Relaxed structures: P3121 AlPO4(10-10) on Pnna BiNbO4(010)

1 cell of AlPO4(10-10) on 2 of BiNbO4(010), with [1-210] along [001]; the film is strained by +4.4% and +1.8% in the plane and −2.6% along its normal. The learned potential PET-MAD placed the film on the substrate, for up to three pairs of terminations. DFT then relaxed up to 6 Å on each side of the interface, with the rest of the substrate held and the rest of the film rigid, and the same atoms of each slab alone.

The interface (15 Al, 16 Bi, 16 Nb, 124 O and 15 P atoms), relaxed in r2SCAN+rVV10:
186
Lattice="4.9798 0 0 0 11.3611 0 0 0 61.44" pbc="T T F"
Bi 3.579 4.158 6.932
Bi 3.579 9.838 6.932
O 4.368 2.336 7.507
O 4.368 8.016 7.507
O 0.292 5.044 7.651
O 0.292 10.724 7.651
O 2.464 0.698 8.71
O 2.586 3.715 8.727
O 2.464 6.378 8.71
O 2.586 9.396 8.727
Nb 3.707 1.892 9.276
Nb 3.707 7.573 9.276
Nb 1.115 4.854 9.391
Nb 1.115 10.535 9.391
O 0.068 3.488 10.031
O 0.068 9.169 10.031
O 4.965 0.695 10.059
O 4.965 6.376 10.059
O 2.889 2.359 11.046
O 2.889 8.04 11.046
O 2.036 5.189 11.147
O 2.036 10.87 11.147
Bi 1.369 1.42 12.241
Bi 3.611 4.26 12.241
Bi 1.369 7.101 12.241
Bi 3.611 9.941 12.241
O 2.907 0.469 13.395
O 2.073 3.31 13.395
O 2.907 6.15 13.395
O 2.073 8.99 13.395
O 0.025 2.041 14.489
O 4.955 4.881 14.489
O 0.025 7.722 14.489
O 4.955 10.562 14.489
Nb 3.735 0.859 15.159
Nb 1.245 3.699 15.159
Nb 3.735 6.54 15.159
Nb 1.245 9.38 15.159
O 2.465 2.041 15.829
O 2.515 4.881 15.829
O 2.465 7.722 15.829
O 2.515 10.562 15.829
O 4.563 0.469 16.923
O 0.417 3.31 16.923
O 4.563 6.15 16.923
O 0.417 8.99 16.923
Bi 1.121 1.42 18.077
Bi 3.859 4.26 18.077
Bi 1.121 7.101 18.077
Bi 3.859 9.941 18.077
O 4.563 2.371 19.231
O 0.417 5.211 19.231
O 4.563 8.052 19.231
O 0.417 10.892 19.231
O 2.465 0.799 20.325
O 2.515 3.639 20.325
O 2.465 6.48 20.325
O 2.515 9.32 20.325
Nb 3.735 1.981 20.995
Nb 1.245 4.821 20.995
Nb 3.735 7.662 20.995
Nb 1.245 10.502 20.995
O 0.025 0.799 21.665
O 4.955 3.639 21.665
O 0.025 6.48 21.665
O 4.955 9.32 21.665
O 2.907 2.371 22.759
O 2.073 5.211 22.759
O 2.907 8.052 22.759
O 2.073 10.892 22.759
Bi 1.369 1.42 23.913
Bi 3.611 4.26 23.913
Bi 1.369 7.101 23.913
Bi 3.611 9.941 23.913
O 2.932 0.478 25.021
O 2.938 6.167 25.009
O 2.096 3.339 25.129
O 2.108 9.024 25.147
O 0.054 2.039 26.138
O 4.859 4.812 26.121
O 0.033 7.757 26.148
O 4.847 10.478 26.171
Nb 3.885 0.763 26.753
Nb 3.874 6.453 26.762
Nb 1.262 3.745 26.922
Nb 1.267 9.397 26.935
O 2.517 2.042 27.395
O 2.498 7.709 27.433
O 2.339 5.109 27.541
O 2.287 10.83 27.576
O 4.617 0.529 28.535
O 4.687 6.167 28.465
O 0.652 3.169 28.635
O 0.66 8.888 28.669
Bi 1.487 1.256 29.068
Bi 1.452 6.982 29.167
O 4.354 7.591 31.007
O 3.667 9.874 32.008
P 4.515 8.569 32.075
O 1.002 9.009 32.361
Al 2.129 10.258 32.648
O 1.117 0.424 32.86
O 4.088 7.925 33.489
P 1.418 0.49 34.358
O 2.471 10.722 34.465
O 1.871 1.892 34.775
Al 4.913 7.512 34.875
O 1.581 8.089 35.131
O 0.22 0.113 35.29
O 4.811 5.921 35.556
O 3.83 3.65 35.99
O 3.889 8.837 36.1
Al 2.339 2.768 36.188
P 2.336 8.502 36.385
P 4.809 4.7 36.495
O 1.21 4.059 36.608
Al 4.959 10.343 36.566
O 1.581 9.66 37.036
O 2.379 7.285 37.302
O 2.53 1.444 37.354
O 4.388 5.22 37.883
O 4.288 11.074 38
P 3.417 0.883 38.47
Al 3.433 6.564 38.472
O 4.284 2.054 38.941
O 4.385 7.913 39.058
O 2.525 0.337 39.582
O 2.444 5.831 39.702
O 1.488 3.54 40.18
O 1.316 9.056 40.179
Al 4.903 2.79 40.393
P 4.9 8.47 40.386
P 2.411 4.655 40.685
Al 2.412 10.333 40.677
O 3.807 4.066 40.892
O 3.979 9.587 40.892
O 4.934 7.293 41.368
O 0.034 1.422 41.483
O 1.898 5.22 42.01
O 1.798 11.074 42.127
P 0.927 0.883 42.598
Al 0.943 6.564 42.6
O 1.794 2.054 43.069
O 1.895 7.913 43.186
O 0.035 0.337 43.709
O 4.934 5.831 43.829
O 3.978 3.54 44.307
O 3.806 9.056 44.307
Al 2.413 2.79 44.521
P 2.41 8.47 44.513
P 4.901 4.655 44.812
Al 4.902 10.333 44.804
O 1.317 4.066 45.019
O 1.49 9.587 45.019
O 2.444 7.293 45.495
O 2.524 1.422 45.611
O 4.388 5.22 46.138
O 4.288 11.074 46.255
P 3.417 0.883 46.725
Al 3.433 6.564 46.728
O 4.284 2.054 47.197
O 4.385 7.913 47.313
O 2.537 0.361 47.86
O 2.461 5.818 47.982
O 1.582 3.478 48.332
O 1.246 9.163 48.398
Al 4.969 2.721 48.65
P 4.869 8.528 48.631
P 2.464 4.588 48.886
Al 2.347 10.412 49.016
O 3.922 4.142 49.16
O 3.854 9.509 49.186
O 0.05 7.351 49.642
O 0.038 1.449 49.778
O 1.854 5.047 50.247
O 1.659 11.042 50.448
Al 0.469 6.029 50.605
P 0.881 0.911 50.994
O 1.992 2.035 51.148
O 0.105 0.676 52.21
O 4.859 5.89 52.163
Al 2.393 3.167 52.33
O 4.029 3.597 52.359
O 1.299 4.123 53.191
P 4.821 4.671 53.196
O 4.251 5.031 54.481

The strained slab of P3121 AlPO4(10-10) alone (15 Al, 60 O and 15 P atoms), relaxed in r2SCAN+rVV10:
90
Lattice="4.9798 0 0 0 11.3611 0 0 0 38.4" pbc="T T F"
O 4.367 7.753 7.394
P 4.513 8.567 8.583
O 3.678 9.894 8.643
O 0.989 8.986 8.971
Al 2.125 10.219 9.263
O 1.12 0.395 9.409
O 4.063 7.796 9.934
P 1.381 0.485 10.911
O 2.434 10.72 11.067
O 1.821 1.895 11.309
Al 4.882 7.467 11.349
O 1.541 8.052 11.637
O 0.169 0.114 11.824
O 4.776 5.894 12.074
O 3.813 3.616 12.513
O 3.841 8.811 12.592
Al 2.31 2.756 12.721
P 2.292 8.471 12.892
P 4.78 4.679 13.016
O 1.187 4.052 13.141
Al 4.905 10.314 13.075
O 1.524 9.62 13.547
O 2.345 7.258 13.813
O 2.487 1.422 13.877
O 4.346 5.193 14.401
O 4.245 11.048 14.518
P 3.374 0.856 14.989
Al 3.39 6.538 14.991
O 4.242 2.027 15.46
O 4.342 7.886 15.577
O 2.482 0.31 16.101
O 2.401 5.805 16.221
O 1.446 3.513 16.698
O 1.274 9.029 16.698
Al 4.861 2.764 16.912
P 4.857 8.443 16.904
P 2.368 4.629 17.203
Al 2.37 10.306 17.195
O 3.764 4.04 17.41
O 3.937 9.56 17.41
O 4.891 7.266 17.886
O 4.972 1.396 18.002
O 1.856 5.193 18.529
O 1.755 11.048 18.646
P 0.884 0.856 19.116
Al 0.901 6.538 19.119
O 1.752 2.027 19.588
O 1.852 7.886 19.704
O 4.972 0.31 20.228
O 4.891 5.805 20.348
O 3.936 3.513 20.826
O 3.764 9.029 20.825
Al 2.371 2.764 21.039
P 2.367 8.443 21.032
P 4.858 4.629 21.331
Al 4.859 10.306 21.323
O 1.274 4.04 21.538
O 1.447 9.56 21.538
O 2.401 7.266 22.014
O 2.482 1.396 22.13
O 4.346 5.193 22.656
O 4.245 11.048 22.774
P 3.374 0.856 23.244
Al 3.39 6.538 23.246
O 4.242 2.027 23.715
O 4.342 7.886 23.832
O 2.494 0.335 24.379
O 2.418 5.792 24.5
O 1.539 3.451 24.851
O 1.204 9.137 24.917
P 4.827 8.501 25.149
Al 4.927 2.694 25.169
P 2.421 4.562 25.405
Al 2.304 10.386 25.534
O 3.879 4.116 25.678
O 3.812 9.483 25.704
O 0.008 7.325 26.161
O 4.976 1.423 26.296
O 1.811 5.02 26.765
O 1.617 11.015 26.966
Al 0.427 6.003 27.123
P 0.838 0.885 27.513
O 1.949 2.009 27.666
O 0.063 0.65 28.729
O 4.816 5.863 28.681
Al 2.35 3.14 28.849
O 3.986 3.57 28.877
O 1.256 4.097 29.71
P 4.778 4.645 29.715
O 4.208 5.005 31
